Relaxed surfaces of CaLaAlO4 (I4mm)

Miller indices refer to the conventional cell with roughly a = 3.7 Å, c = 12.2 Å. A slab's termination, or an adsorbate's site, needn't be the most stable one. Unless it was free, the lattice is the bulk crystal's, which may come from another functional.

A (001) slab (3 Al, 3 Ca, 3 La and 12 O atoms), relaxed in r2SCAN with the first 7 atoms held:
21
Lattice="3.7012 0 0 0 3.7012 0 0 0 32.1082" pbc="T T F"
O 1.851 1.851 13.993
La 0 0 14.313
O 1.851 0 16.088
O 0 1.851 16.088
Al 1.851 1.851 16.238
Ca 0 0 17.824
O 1.851 1.851 18.115
O 0 0 7.787
La 1.851 1.851 8.128
O 1.851 0 9.821
O 0 1.851 9.821
Al 0 0 10.01
Ca 1.851 1.851 11.693
O 0 0 11.856
O 0 0 20.085
La 1.851 1.851 20.545
O 1.851 0 22.294
O 0 1.851 22.294
Al 0 0 22.568
Ca 1.851 1.851 24.135
O 0 0 24.367

A (110) slab (4 Al, 4 Ca, 4 La and 16 O atoms), relaxed in r2SCAN:
28
Lattice="5.2343 0 0 -2.6172 6.1734 0 0 0 26.1087" pbc="T T F"
O -1.1 6.161 8.077
La -0.081 4.349 9.04
Al 0.146 0.118 9.22
Ca 2.586 1.759 9.204
O -0.132 1.958 9.167
O 2.579 4.139 9.238
O 1.164 6.132 10.173
O 1.192 0.039 10.663
Al 2.639 0.08 11.749
O -0.003 4.103 11.681
La 2.608 4.358 11.72
Ca -0.025 1.754 11.771
O 2.668 1.983 11.772
O 1.457 6.132 12.886
O -1.161 6.132 13.223
Ca 2.593 1.754 14.338
O 0.05 1.983 14.336
Al 0.021 0.08 14.36
O 2.614 4.103 14.427
La -0.009 4.358 14.388
O 3.809 0.039 15.446
O -1.453 6.132 15.935
Al 2.763 0.118 16.888
Ca -0.031 1.759 16.905
O 2.485 1.958 16.941
O -0.038 4.139 16.871
La 2.536 4.349 17.069
O 1.517 6.161 18.031

A (100) slab (6 Al, 6 Ca, 6 La and 24 O atoms), relaxed in r2SCAN:
42
Lattice="3.7012 0 0 0 12.3467 0 0 0 24.8931" pbc="T T F"
O 1.851 0.116 7.634
O 1.851 6.023 7.688
Al 0 0.39 7.87
La 0 4.411 7.928
O 0 2.18 8.016
Ca 0 7.85 8.073
O 0 10.011 8.106
La 1.851 10.541 9.416
O 0 0.052 9.624
O 1.851 8.05 9.614
Ca 1.851 1.775 9.704
O 1.851 4.133 9.653
O 0 6.085 9.679
Al 1.851 6.184 9.706
O 1.851 -0.001 11.471
Al 0 0.115 11.47
O 0 2.015 11.543
Ca 0 7.878 11.542
O 0 10.228 11.54
O 1.851 6.14 11.554
La 0 4.37 11.679
La 1.851 10.543 13.214
O 1.851 8.189 13.35
O 0 12.313 13.339
Ca 1.851 1.705 13.351
O 1.851 4.055 13.353
O 0 6.172 13.422
Al 1.851 6.289 13.423
Al 0 0.01 15.187
Ca 0 7.949 15.189
O 0 10.306 15.24
O 1.851 12.258 15.214
O 0 1.877 15.28
O 1.851 6.226 15.269
La 0 4.368 15.477
Ca 1.851 1.676 16.82
O 1.851 3.838 16.787
O 1.851 8.353 16.877
Al 1.851 6.563 17.023
La 1.851 10.585 16.965
O 0 12.197 17.205
O 0 6.289 17.259

A (101) slab (8 Al, 8 Ca, 8 La and 32 O atoms), relaxed in r2SCAN with the first 20 atoms held:
56
Lattice="3.7012 0 0 0 12.8896 0 0 0 29.8645" pbc="T T F"
La 0 2.072 12.629
La 1.851 8.517 12.629
O 1.851 3.771 13.138
O 0 10.216 13.138
Ca 0 5.435 13.637
Ca 1.851 11.88 13.637
O 1.851 1.234 14.309
O 0 7.679 14.309
O 0 3.24 14.911
O 1.851 9.685 14.911
Al 1.851 3.384 14.954
Al 0 9.829 14.954
O 1.851 5.182 15.493
O 0 11.627 15.493
La 0 1.009 16.174
La 1.851 7.454 16.174
O 1.851 2.709 16.683
O 0 9.153 16.683
Ca 0 4.372 17.182
Ca 1.851 10.817 17.182
O 1.851 11.863 7.554
Al 0 12.225 7.959
O 0 0.927 8.651
O 1.851 7.482 8.861
La 1.851 9.56 9.111
La 0 3.153 9.213
O 0 11.211 9.426
O 1.851 4.588 9.461
Ca 0 6.614 9.928
Ca 1.851 0.078 10.191
O 1.851 2.261 10.82
O 0 8.891 10.789
O 0 4.297 11.336
O 1.851 10.79 11.317
Al 1.851 4.482 11.394
Al 0 10.832 11.389
O 1.851 6.244 11.899
O 0 12.672 11.856
O 0 6.694 17.833
O 1.851 0.216 17.857
O 1.851 8.637 18.448
O 0 2.12 18.458
Al 1.851 2.302 18.487
Al 0 8.643 18.493
O 0 10.625 18.903
O 1.851 4.073 18.976
La 0 12.771 19.652
La 1.851 6.347 19.989
O 0 8.331 20.343
O 1.851 1.741 20.356
Ca 1.851 9.777 20.489
Ca 0 3.316 20.564
O 0 5.409 20.983
O 1.851 12.03 21.139
Al 1.851 0.76 21.87
O 0 1.052 22.21
